Relaxed structures from a DFT study of these cases:
- MoCl5 adsorbed on a full inhibitor layer of ethanol (bound by EtOH → C2H5O* + ½ H2; 6.7 per nm²) on bare W(110)
- the reaction [C2H5O]* + MoCl5 → Cl* + [C2H5O]MoCl4 at a full inhibitor layer of ethanol (bound by EtOH → C2H5O* + ½ H2; 6.7 per nm²) on bare W(110)
- the reaction MoCl5 → MoCl5* (between the inhibitors) at a full inhibitor layer of ethanol (bound by EtOH → C2H5O* + ½ H2; 6.7 per nm²) on bare W(110)
- MoCl5 adsorbed on a full inhibitor layer of ethanol (bound by EtOH → C2H5O* + ½ H2; 6.7 per nm²), less one molecule per cell, on bare W(110)
- the reaction MoCl5 → MoCl5* (between the inhibitors) at a full inhibitor layer of ethanol (bound by EtOH → C2H5O* + ½ H2; 6.7 per nm²), less one molecule per cell, on bare W(110)
- the reaction [C2H5O]* + MoCl5 → Cl* + [C2H5O]MoCl4* at a full inhibitor layer of ethanol (bound by EtOH → C2H5O* + ½ H2; 6.7 per nm²), less one molecule per cell, on bare W(110)

They can include metastable forms and reference structures, such as a clean host or a free molecule. Learned potentials proposed many of the starting structures, and made any amorphous part.

A slab (C20Cl5H50MoO10W84, net moment 2 μB), relaxed in r2SCAN+rVV10 with the first 42 atoms held:
170
Lattice="12.9382 0 0 -5.9863 11.47 0 0 0 27.5" pbc="T T F"
W 3.862 0.273 6
W 11.586 0.819 6
W 6.373 1.365 6
W 1.159 1.912 6
W 8.883 2.458 6
W 3.669 3.004 6
W -1.545 3.55 6
W 6.179 4.096 6
W 0.965 4.643 6
W 8.69 5.189 6
W 3.476 5.735 6
W -1.738 6.281 6
W 5.986 6.827 6
W 0.772 7.374 6
W 8.497 7.92 6
W 3.283 8.466 6
W -1.931 9.012 6
W 5.793 9.558 6
W 0.579 10.104 6
W -4.635 10.651 6
W 3.09 11.197 6
W 0 0 8.235
W 7.724 0.546 8.235
W 2.51 1.092 8.235
W 10.235 1.639 8.235
W 5.021 2.185 8.235
W -0.193 2.731 8.235
W 7.531 3.277 8.235
W 2.317 3.823 8.235
W 10.042 4.37 8.235
W 4.828 4.916 8.235
W -0.386 5.462 8.235
W 7.338 6.008 8.235
W 2.124 6.554 8.235
W -3.09 7.101 8.235
W 4.635 7.647 8.235
W -0.579 8.193 8.235
W 7.145 8.739 8.235
W 1.931 9.285 8.235
W -3.283 9.832 8.235
W 4.441 10.378 8.235
W -0.772 10.924 8.235
W 8.886 2.459 10.445
W 3.861 0.267 10.495
W 11.575 0.805 10.475
W 6.376 1.374 10.466
W 1.162 1.916 10.47
W 3.665 3.006 10.501
W -1.549 3.548 10.466
W 6.193 4.106 10.457
W 0.963 4.646 10.481
W 8.694 5.195 10.474
W 3.485 5.752 10.497
W -1.73 6.295 10.456
W 5.988 6.834 10.478
W 0.766 7.381 10.469
W 8.501 7.91 10.474
W 3.286 8.47 10.475
W -1.932 9.012 10.478
W 5.768 9.525 10.525
W 0.57 10.088 10.468
W -4.636 10.646 10.464
W 3.09 11.181 10.482
W 7.723 0.56 12.528
W 10.032 4.378 12.539
W 0.057 0.066 12.597
W 5.109 2.211 12.64
W -0.284 2.703 12.62
W 4.8 4.916 12.613
W 2.172 6.512 12.605
W 7.122 8.673 12.611
W -3.222 9.838 12.644
W 2.416 1.02 12.666
W 10.24 1.677 12.675
W 7.482 3.283 12.68
W 2.343 3.744 12.723
W -0.361 5.477 12.666
W 7.333 6.024 12.657
W -3.093 7.112 12.673
W -0.548 8.146 12.651
W 1.927 9.292 12.681
W 4.318 10.372 12.745
W -0.806 10.943 12.68
W 4.645 7.666 12.903
O 6.369 10.172 14.035
O 3.1 5.168 14.09
O -0.139 4.083 14.248
O 10.119 0.362 14.297
O 4.964 0.895 14.258
O 2.515 2.335 14.303
O 7.317 4.656 14.317
O -3.534 8.509 14.289
O 0.654 8.81 14.301
O 4.767 7.674 14.805
H 8.122 0.234 14.857
H 10.921 3.652 14.964
H 0.738 1.742 15.144
H 1.1 6.976 15.129
H 6.653 1.534 15.249
H 9.163 4.406 15.201
C 9.132 0.276 15.325
H -5.001 10.543 15.294
C -1.035 3.949 15.371
C 8.208 4.9 15.423
H -1.767 8.486 15.359
C 6.906 10.2 15.396
C 5.652 1.15 15.492
C 1.715 2.114 15.483
H 4.904 4.17 15.543
H -1.462 6.043 15.532
H 8.413 5.973 15.46
H 6.688 7.371 15.465
C 0.88 7.997 15.476
C -2.808 8.788 15.511
C 3.038 5.237 15.556
H -2.806 9.873 15.642
H 9.092 2.367 15.741
H 5.616 6.017 15.651
H 6.92 9.171 15.74
H 2.674 0.238 15.832
H 2.01 5.008 15.837
H 3.238 6.276 15.799
C 5.663 7.099 15.751
H 2.914 8.604 15.812
H 0.149 10.555 15.765
H 3.261 10.782 15.822
H 12.075 0.627 16.017
H 5.114 1.954 15.995
H -0.685 3.122 15.991
H 1.557 3.066 15.988
H -0.061 7.946 16.028
C 4.035 4.306 16.197
C -1.116 5.217 16.162
C 9.229 1.431 16.283
C -0.267 11.38 16.344
C 2.359 1.11 16.406
H 3.606 3.333 16.395
C 1.973 8.528 16.361
C 6.137 11.063 16.353
H 5.127 10.691 16.502
H 7.271 3.391 16.645
H -0.136 5.483 16.568
C 7.641 4.412 16.736
H -3.293 7.028 16.68
C -3.402 8.111 16.72
H -1.252 11.09 16.707
H 10.194 1.459 16.789
H 8.48 8.357 16.845
H 1.708 9.497 16.783
H 3.228 1.511 16.924
H 8.455 1.353 17.048
H -1.811 5.092 16.997
H 6.82 5.038 17.081
H 6.354 0.085 17.216
H 1.642 0.807 17.169
H 4.367 4.718 17.15
C 5.346 7.526 17.167
H 2.101 7.836 17.197
H 5.317 8.612 17.26
H 6.645 11.033 17.321
H 8.422 4.429 17.502
H 4.387 7.134 17.509
H -2.87 8.443 17.614
H 6.117 7.152 17.845
Cl 0.111 3.124 18.518
Cl 2.23 5.588 18.833
Cl -0.495 7.368 18.761
Mo -0.071 5.221 19.476
Cl -2.413 4.868 19.679
Cl 0.368 5.158 21.654

A slab (C20Cl5H50MoO10W84, net moment 2 μB), relaxed in r2SCAN+rVV10 with the first 42 atoms held:
170
Lattice="12.9382 0 0 -5.9863 11.47 0 0 0 27.5" pbc="T T F"
W 3.862 0.273 6
W 11.586 0.819 6
W 6.373 1.365 6
W 1.159 1.912 6
W 8.883 2.458 6
W 3.669 3.004 6
W -1.545 3.55 6
W 6.179 4.096 6
W 0.965 4.643 6
W 8.69 5.189 6
W 3.476 5.735 6
W -1.738 6.281 6
W 5.986 6.827 6
W 0.772 7.374 6
W 8.497 7.92 6
W 3.283 8.466 6
W -1.931 9.012 6
W 5.793 9.558 6
W 0.579 10.104 6
W -4.635 10.651 6
W 3.09 11.197 6
W 0 0 8.235
W 7.724 0.546 8.235
W 2.51 1.092 8.235
W 10.235 1.639 8.235
W 5.021 2.185 8.235
W -0.193 2.731 8.235
W 7.531 3.277 8.235
W 2.317 3.823 8.235
W 10.042 4.37 8.235
W 4.828 4.916 8.235
W -0.386 5.462 8.235
W 7.338 6.008 8.235
W 2.124 6.554 8.235
W -3.09 7.101 8.235
W 4.635 7.647 8.235
W -0.579 8.193 8.235
W 7.145 8.739 8.235
W 1.931 9.285 8.235
W -3.283 9.832 8.235
W 4.441 10.378 8.235
W -0.772 10.924 8.235
W 3.29 8.465 10.449
W 3.854 0.277 10.478
W 11.582 0.81 10.478
W 6.38 1.4 10.481
W 1.162 1.919 10.474
W 8.883 2.467 10.467
W 3.675 3.018 10.498
W -1.547 3.539 10.471
W 6.195 4.116 10.466
W 0.965 4.65 10.477
W 8.7 5.199 10.481
W 3.488 5.749 10.492
W -1.732 6.293 10.454
W 5.994 6.84 10.475
W 0.774 7.38 10.46
W 8.509 7.914 10.494
W -1.937 8.996 10.472
W 5.78 9.533 10.515
W 0.58 10.107 10.457
W -4.638 10.645 10.482
W 3.093 11.21 10.467
W 7.66 0.655 12.606
W 2.462 1.021 12.639
W -0.236 2.655 12.595
W 10.08 4.386 12.558
W 4.829 4.988 12.615
W -0.318 5.477 12.627
W 2.229 6.56 12.587
W -0.477 8.129 12.648
W 7.121 8.702 12.639
W 1.939 9.324 12.624
W 4.293 10.41 12.629
W -0.826 10.891 12.562
W 0.092 0.04 12.657
W 10.209 1.66 12.703
W 5.071 2.286 12.671
W 7.497 3.363 12.702
W 7.365 6.076 12.675
W -3.041 7.127 12.707
W -3.143 9.829 12.698
W 2.332 3.779 12.79
W 4.672 7.754 12.927
O 5.978 0.686 14.02
O 0.409 4.028 14.085
O 3.19 5.216 14.089
O 2.943 2.303 14.247
O 6.917 10.096 14.215
O 10.429 0.255 14.293
O 0.747 8.854 14.303
O 7.572 4.638 14.357
O -3.124 8.43 14.372
H 9.6 4.896 14.772
O 4.623 7.893 14.824
H 11.087 3.076 15.111
H 2.62 11.32 15.149
H 2.115 7.577 15.161
H -1.342 9.056 15.211
H -4.318 10.719 15.169
H 1.275 1.704 15.283
C 8.637 4.653 15.302
H -0.698 5.307 15.286
C 6.09 0.389 15.44
C -0.168 4.354 15.406
C 1.142 8.011 15.414
C -5.238 10.179 15.419
C 2.264 2.103 15.526
H 5.396 4.739 15.521
C 3.315 5.298 15.543
H 0.417 7.201 15.512
C -2.188 8.416 15.48
H 0.758 10.994 15.517
C 3.674 11.358 15.453
H -1.826 7.387 15.575
H 8.738 3.651 15.726
H 7.985 9.165 15.688
H 3.964 10.333 15.706
H 5.103 0.09 15.78
H 7.6 1.858 15.785
H 3.449 6.349 15.764
H 6.353 8.298 15.821
H 3.236 0.244 15.901
C -1.101 3.284 15.878
H 4.29 3.424 15.894
H 5.835 6.632 15.893
H 8.332 6.676 15.916
C 5.48 7.662 15.939
H 2.142 3.072 16.004
C 4.469 4.482 16.044
H 2.371 4.99 15.979
H -0.57 2.362 16.102
H 5.965 2.446 16.059
H 0.652 4.524 16.103
H 12.689 0.414 16.239
C 6.62 1.585 16.176
C 3.015 1.17 16.43
H 9.595 1.843 16.373
C 8.429 5.689 16.374
C 6.95 10.863 16.523
C 9.84 0.815 16.632
C 1.244 8.775 16.711
H 2.011 9.549 16.661
H 3.94 1.61 16.798
H -1.611 3.603 16.79
C -2.76 8.864 16.808
H -3.071 9.906 16.802
H 6.026 10.338 16.756
H 7.526 5.468 16.948
H 10.847 0.803 17.038
H 0.291 9.233 16.982
H 4.594 4.666 17.114
H 9.278 5.689 17.062
H -3.593 8.243 17.136
H 6.719 1.362 17.24
H 2.396 0.944 17.298
C 4.801 7.944 17.264
H 4.42 8.966 17.309
H 9.161 0.503 17.429
H -5.38 10.894 17.429
H 3.973 7.267 17.475
H 1.511 8.073 17.506
H -1.973 8.758 17.557
Cl -0.977 6.234 17.982
H 5.532 7.827 18.068
Cl 0.659 2.508 18.682
Cl 2.098 5.451 18.711
Mo -0.087 4.579 19.308
Cl 10.664 3.693 19.547
Cl 0.172 5.091 21.464

A slab (C20Cl5H50MoO10W84, net moment 0.9 μB), relaxed in r2SCAN+rVV10 with the first 42 atoms held:
170
Lattice="12.9382 0 0 -5.9863 11.47 0 0 0 27.5" pbc="T T F"
W 3.862 0.273 6
W 11.586 0.819 6
W 6.373 1.365 6
W 1.159 1.912 6
W 8.883 2.458 6
W 3.669 3.004 6
W -1.545 3.55 6
W 6.179 4.096 6
W 0.965 4.643 6
W 8.69 5.189 6
W 3.476 5.735 6
W -1.738 6.281 6
W 5.986 6.827 6
W 0.772 7.374 6
W 8.497 7.92 6
W 3.283 8.466 6
W -1.931 9.012 6
W 5.793 9.558 6
W 0.579 10.104 6
W -4.635 10.651 6
W 3.09 11.197 6
W 0 0 8.235
W 7.724 0.546 8.235
W 2.51 1.092 8.235
W 10.235 1.639 8.235
W 5.021 2.185 8.235
W -0.193 2.731 8.235
W 7.531 3.277 8.235
W 2.317 3.823 8.235
W 10.042 4.37 8.235
W 4.828 4.916 8.235
W -0.386 5.462 8.235
W 7.338 6.008 8.235
W 2.124 6.554 8.235
W -3.09 7.101 8.235
W 4.635 7.647 8.235
W -0.579 8.193 8.235
W 7.145 8.739 8.235
W 1.931 9.285 8.235
W -3.283 9.832 8.235
W 4.441 10.378 8.235
W -0.772 10.924 8.235
W 0.785 7.387 10.444
W 3.309 8.452 10.433
W 0.577 10.103 10.447
W 3.848 0.283 10.455
W 11.582 0.812 10.492
W 6.361 1.345 10.452
W 1.154 1.921 10.466
W 8.875 2.437 10.475
W 3.663 3.011 10.495
W -1.56 3.535 10.473
W 6.166 4.062 10.483
W 0.973 4.656 10.471
W 8.702 5.217 10.464
W 3.497 5.745 10.483
W -1.732 6.309 10.454
W 5.993 6.808 10.467
W 8.519 7.942 10.482
W -1.947 8.999 10.505
W 5.779 9.539 10.516
W -4.637 10.655 10.473
W 3.098 11.219 10.517
W 10.01 4.389 12.512
W -0.027 0.154 12.637
W 2.425 1.092 12.612
W -0.268 2.784 12.588
W 7.454 3.273 12.593
W -0.322 5.468 12.613
W 7.364 6.054 12.58
W 2.228 6.527 12.571
W 7.189 8.663 12.588
W 1.978 9.227 12.598
W -0.819 10.902 12.608
W 7.646 0.592 12.699
W 2.372 3.791 12.698
W 4.848 4.928 12.698
W -0.491 8.116 12.658
W -3.283 9.858 12.737
W 4.361 10.381 12.65
W 5.03 2.128 12.81
W 4.743 7.679 12.911
W 10.113 1.734 12.965
W -3.043 7.066 12.95
O 11.377 0.021 14.111
O 6.607 4.753 14.167
O 3.036 5.199 14.161
O -4.932 9.732 14.222
O 2.261 2.361 14.279
O -0.048 4.246 14.289
O 4.881 2.089 14.678
O 9.958 2.12 14.841
O 4.749 7.636 14.815
Mo 0.524 10.01 14.77
H 0.351 1.862 14.896
O -2.921 6.939 14.855
Cl 2.871 9.536 14.869
Cl -1.929 10.513 14.902
Cl -0.151 7.716 15.049
Cl 7.469 0.681 15.148
H -1.788 4.862 15.111
H 8.235 5.437 15.154
H 6.845 6.502 15.185
H 8.405 8.02 15.207
C 1.334 2.135 15.33
H 8.175 2.981 15.329
H 9.539 4.061 15.301
H 1.393 5.409 15.313
C 7.162 5.468 15.312
C -0.956 4.218 15.401
H 6.764 8.602 15.356
C 7.808 8.896 15.393
H 5.441 9.932 15.426
C 5.689 10.991 15.443
H -1.322 3.199 15.497
C 2.457 5.548 15.456
H 6.761 11.096 15.54
C 9.234 3.053 15.596
H 2.639 6.613 15.584
H 1.795 0.096 15.677
H 6.412 2.849 15.714
C 5.343 2.719 15.837
H 4.899 3.712 15.849
H 1.204 3.065 15.863
C 1.789 1.03 16.229
C -3.072 6.711 16.246
C 4.886 7.368 16.192
H 4.744 6.301 16.296
H -2.881 5.653 16.446
H 9.917 0.189 16.517
H 2.838 3.692 16.516
H 8.817 6.87 16.494
H 5.917 7.569 16.498
C 11.001 0.198 16.597
H 2.797 1.196 16.597
H 11.349 1.22 16.702
C -0.42 4.682 16.745
C 2.897 4.764 16.671
C 6.87 5.021 16.735
H 0.012 5.679 16.715
C -4.817 9.453 16.77
H -2.177 8.598 16.864
H -3.806 9.845 16.851
H 5.25 0.907 17.025
H 7.252 4.037 16.967
H 3.898 4.992 17.023
H 5.823 5.04 17.01
H 1.107 0.94 17.079
C 5.095 1.981 17.138
C 9.416 2.873 17.098
H 2.926 7.928 17.053
H 7.425 10.213 17.111
H 0.304 3.992 17.176
C -2.252 7.567 17.198
C 3.993 8.086 17.194
H 4.162 9.16 17.22
H -1.24 7.209 17.343
Cl 0.519 9.943 17.26
H 10.467 2.792 17.365
H -1.264 4.718 17.438
H 7.381 5.735 17.388
H 8.9 1.981 17.455
H 4.102 2.161 17.549
H 2.218 5.036 17.482
H 8.042 8.616 17.469
H 5.302 11.12 17.501
H 9.025 3.737 17.633
H 5.816 2.331 17.882
H -2.756 7.556 18.168
H 4.267 7.685 18.176

A slab (C20Cl5H50MoO10W84, net moment 0.4 μB), relaxed in r2SCAN+rVV10 with the first 42 atoms held:
170
Lattice="12.9382 0 0 -5.9863 11.47 0 0 0 27.5" pbc="T T F"
W 3.862 0.273 6
W 11.586 0.819 6
W 6.373 1.365 6
W 1.159 1.912 6
W 8.883 2.458 6
W 3.669 3.004 6
W -1.545 3.55 6
W 6.179 4.096 6
W 0.965 4.643 6
W 8.69 5.189 6
W 3.476 5.735 6
W -1.738 6.281 6
W 5.986 6.827 6
W 0.772 7.374 6
W 8.497 7.92 6
W 3.283 8.466 6
W -1.931 9.012 6
W 5.793 9.558 6
W 0.579 10.104 6
W -4.635 10.651 6
W 3.09 11.197 6
W 0 0 8.235
W 7.724 0.546 8.235
W 2.51 1.092 8.235
W 10.235 1.639 8.235
W 5.021 2.185 8.235
W -0.193 2.731 8.235
W 7.531 3.277 8.235
W 2.317 3.823 8.235
W 10.042 4.37 8.235
W 4.828 4.916 8.235
W -0.386 5.462 8.235
W 7.338 6.008 8.235
W 2.124 6.554 8.235
W -3.09 7.101 8.235
W 4.635 7.647 8.235
W -0.579 8.193 8.235
W 7.145 8.739 8.235
W 1.931 9.285 8.235
W -3.283 9.832 8.235
W 4.441 10.378 8.235
W -0.772 10.924 8.235
W 8.677 5.177 10.441
W 3.321 8.455 10.439
W 3.859 0.288 10.46
W 11.573 0.803 10.476
W 6.353 1.355 10.471
W 1.158 1.917 10.45
W 8.864 2.425 10.472
W 3.652 3.006 10.492
W -1.559 3.527 10.454
W 6.165 4.068 10.486
W 0.971 4.661 10.48
W 3.495 5.743 10.48
W -1.723 6.306 10.456
W 6.004 6.832 10.454
W 0.795 7.387 10.462
W 8.51 7.928 10.494
W -1.925 9.028 10.495
W 5.793 9.546 10.523
W 0.58 10.095 10.466
W -4.632 10.645 10.479
W 3.099 11.212 10.512
W 10.022 4.364 12.513
W -0.032 0.144 12.625
W 2.44 1.055 12.602
W -0.276 2.706 12.569
W 4.786 4.963 12.56
W -0.355 5.411 12.618
W 7.382 6.024 12.648
W -3.028 6.988 12.61
W 1.995 9.267 12.56
W -0.837 10.927 12.648
W 7.625 0.604 12.687
W 7.48 3.323 12.65
W 2.317 3.781 12.717
W 2.153 6.535 12.662
W -0.557 8.152 12.74
W 7.228 8.601 12.667
W 4.416 10.402 12.723
W 4.746 7.644 12.824
W -3.313 9.921 12.754
W 5.062 2.195 12.869
W 10.128 1.729 12.961
O 3.091 5.09 14.176
O 5.803 10.983 14.2
O 2.349 2.312 14.254
O -0.032 4.091 14.275
O 7.195 4.714 14.342
O -2.017 7.729 14.291
O -4.595 9.347 14.343
O 5.004 2.386 14.744
O 4.613 7.442 14.709
Cl 0.947 7.521 14.723
Mo 0.776 9.953 14.716
H 0.518 1.692 14.948
O 10.094 1.755 14.879
Cl 3.213 9.759 14.852
Cl -1.576 10.618 14.99
Cl 7.382 0.688 15.081
H -1.879 4.28 15.084
H 9.091 4.752 15.113
H -1.061 6.15 15.156
H 8.222 6.262 15.163
C 8.113 5.192 15.333
C 1.486 2.034 15.353
C -0.917 3.85 15.381
C -1.834 6.858 15.429
H -3.75 7.845 15.432
H -1.071 2.778 15.459
H 1.526 5.114 15.451
C 2.596 5.263 15.542
H -2.749 6.283 15.542
C 6.175 10.53 15.506
H 7.244 10.651 15.543
H 8.476 2.746 15.578
C 8.433 8.597 15.576
H 5.933 9.467 15.561
H 2.1 0.037 15.686
H 6.733 2.841 15.691
H 6.309 6.948 15.698
H 7.475 8.1 15.691
H 5.032 5.78 15.786
H 2.78 6.303 15.794
C 5.229 6.854 15.813
C 9.448 2.426 15.947
C 5.671 2.85 15.897
H 1.329 2.959 15.889
H 5.412 3.898 16.024
C 2.048 0.969 16.24
H 9.995 3.343 16.162
H 3.319 3.367 16.266
H 11.769 0.875 16.57
H 3.051 1.204 16.585
C 3.131 4.368 16.63
C 5.547 11.284 16.635
C -0.489 4.389 16.74
H -0.039 5.379 16.706
C -1.495 7.559 16.73
H -1.79 8.602 16.709
H 4.473 11.159 16.66
C 7.761 4.99 16.797
H -0.43 7.555 16.948
C -4.215 9.318 16.883
H -3.297 9.898 16.871
H 5.525 0.987 17.004
H 1.393 0.83 17.104
H 7.74 3.95 17.105
H 4.031 4.751 17.103
H 6.809 5.44 17.068
C 4.77 7.467 17.124
H 8.829 0.724 17.202
C 5.403 2.058 17.162
H 3.686 7.422 17.237
H 5.053 8.517 17.194
Cl 0.972 9.778 17.184
H -5.025 9.954 17.226
C 9.283 1.709 17.281
H 0.2 3.718 17.251
H 2.367 4.315 17.411
H -1.382 4.463 17.369
H 8.54 5.491 17.383
H 4.417 2.245 17.584
H -2.016 7.076 17.561
H -4.089 8.528 17.628
H 5.957 10.9 17.575
H 10.219 1.635 17.833
H 8.611 2.323 17.886
H 6.135 2.362 17.915
H 5.227 6.937 17.964

A slab (C20H50O10W84), relaxed in r2SCAN+rVV10 with the first 42 atoms held:
164
Lattice="12.9382 0 0 -5.9863 11.47 0 0 0 25" pbc="T T F"
W 3.862 0.273 6
W 11.586 0.819 6
W 6.373 1.365 6
W 1.159 1.912 6
W 8.883 2.458 6
W 3.669 3.004 6
W -1.545 3.55 6
W 6.179 4.096 6
W 0.965 4.643 6
W 8.69 5.189 6
W 3.476 5.735 6
W -1.738 6.281 6
W 5.986 6.827 6
W 0.772 7.374 6
W 8.497 7.92 6
W 3.283 8.466 6
W -1.931 9.012 6
W 5.793 9.558 6
W 0.579 10.104 6
W -4.635 10.651 6
W 3.09 11.197 6
W 0 0 8.235
W 7.724 0.546 8.235
W 2.51 1.092 8.235
W 10.235 1.639 8.235
W 5.021 2.185 8.235
W -0.193 2.731 8.235
W 7.531 3.277 8.235
W 2.317 3.823 8.235
W 10.042 4.37 8.235
W 4.828 4.916 8.235
W -0.386 5.462 8.235
W 7.338 6.008 8.235
W 2.124 6.554 8.235
W -3.09 7.101 8.235
W 4.635 7.647 8.235
W -0.579 8.193 8.235
W 7.145 8.739 8.235
W 1.931 9.285 8.235
W -3.283 9.832 8.235
W 4.441 10.378 8.235
W -0.772 10.924 8.235
W 8.893 2.475 10.447
W 3.861 0.268 10.489
W 11.575 0.809 10.473
W 6.378 1.378 10.464
W 1.163 1.909 10.456
W 3.675 3.003 10.492
W -1.533 3.572 10.473
W 6.194 4.108 10.458
W 0.972 4.648 10.46
W 8.699 5.2 10.474
W 3.486 5.744 10.496
W -1.734 6.299 10.467
W 5.986 6.835 10.477
W 0.756 7.36 10.481
W 8.494 7.915 10.483
W 3.278 8.464 10.466
W -1.937 9.012 10.483
W 5.766 9.532 10.523
W 0.569 10.094 10.455
W -4.639 10.645 10.479
W 3.088 11.193 10.472
W 7.715 0.583 12.523
W -0.227 2.707 12.542
W 0.057 0.02 12.646
W 10.077 4.399 12.564
W 4.819 4.902 12.615
W 2.176 6.499 12.578
W -0.521 8.169 12.63
W 7.1 8.696 12.639
W 2.419 1.033 12.666
W 10.26 1.676 12.668
W 5.108 2.211 12.653
W 7.512 3.297 12.677
W 2.321 3.729 12.684
W 7.343 6.042 12.659
W -3.102 7.115 12.688
W 1.901 9.328 12.665
W -3.19 9.838 12.66
W 4.276 10.38 12.674
W -0.821 10.962 12.674
W -0.377 5.457 12.854
W 4.641 7.705 12.899
O 3.132 5.146 14.062
O 6.84 10.113 14.24
O 10.415 0.327 14.269
O 5.068 0.86 14.316
O 7.359 4.659 14.345
O 0.743 8.796 14.341
O 2.375 2.352 14.354
O -3.193 8.452 14.35
O -0.262 5.214 14.783
O 4.619 7.681 14.836
H 0.584 1.558 15.022
H 9.309 4.828 14.982
H 6.82 0.194 15.172
H -1.473 7.77 15.25
H -4.438 10.845 15.229
C 1.342 2.291 15.346
H 0.967 6.976 15.318
C 6.025 0.928 15.382
H 8.868 1.139 15.35
H 6.476 1.925 15.385
H 0.84 3.264 15.38
C 8.288 4.898 15.395
C 1.279 8.018 15.435
H 2.37 8.063 15.37
C -2.257 8.514 15.435
H -1.775 9.497 15.432
C -5.314 10.214 15.44
C 9.75 0.508 15.518
C 3.158 5.076 15.508
H 4.185 3.196 15.633
H 5.256 4.597 15.567
H 6.049 6.403 15.581
H 2.53 10.25 15.552
H -1.614 3.991 15.706
H 8.161 5.935 15.728
H 6.426 8.109 15.681
H 8 9.218 15.658
H 2.19 4.689 15.829
C -1.155 4.986 15.843
H -1.973 5.717 15.799
C 5.617 7.385 15.796
H 3.253 6.103 15.852
C 4.312 4.223 15.97
H 4.186 9.943 16.031
C 3.369 10.656 16.114
H 10.431 1.071 16.168
H 8.313 2.915 16.222
H 12.367 0.247 16.362
C 8.118 3.937 16.547
C 6.825 10.751 16.601
C 5.378 0.635 16.717
H 2.419 0.965 16.658
C 1.886 1.916 16.706
H -3.584 7.367 16.692
H -1.117 11.139 16.705
C -2.925 8.233 16.771
C 0.822 8.563 16.774
H 0.968 9.64 16.83
H 6.029 10.066 16.886
H 4.653 1.405 16.976
H 7.111 3.986 16.965
H -0.228 8.356 16.967
H 2.568 2.675 17.089
H 4.374 4.236 17.063
H -3.508 9.08 17.131
C -0.462 5.07 17.19
C 5.094 7.436 17.221
H 3.084 10.768 17.163
H 8.832 4.183 17.338
H 0.325 4.32 17.283
H -0.015 6.054 17.339
H 1.061 1.815 17.414
H 4.388 6.635 17.436
H 4.599 8.386 17.429
H 6.145 0.61 17.496
H -2.17 8.007 17.528
H -5.451 10.88 17.46
H 1.411 8.1 17.572
H 5.935 7.333 17.912
H -1.187 4.901 17.991
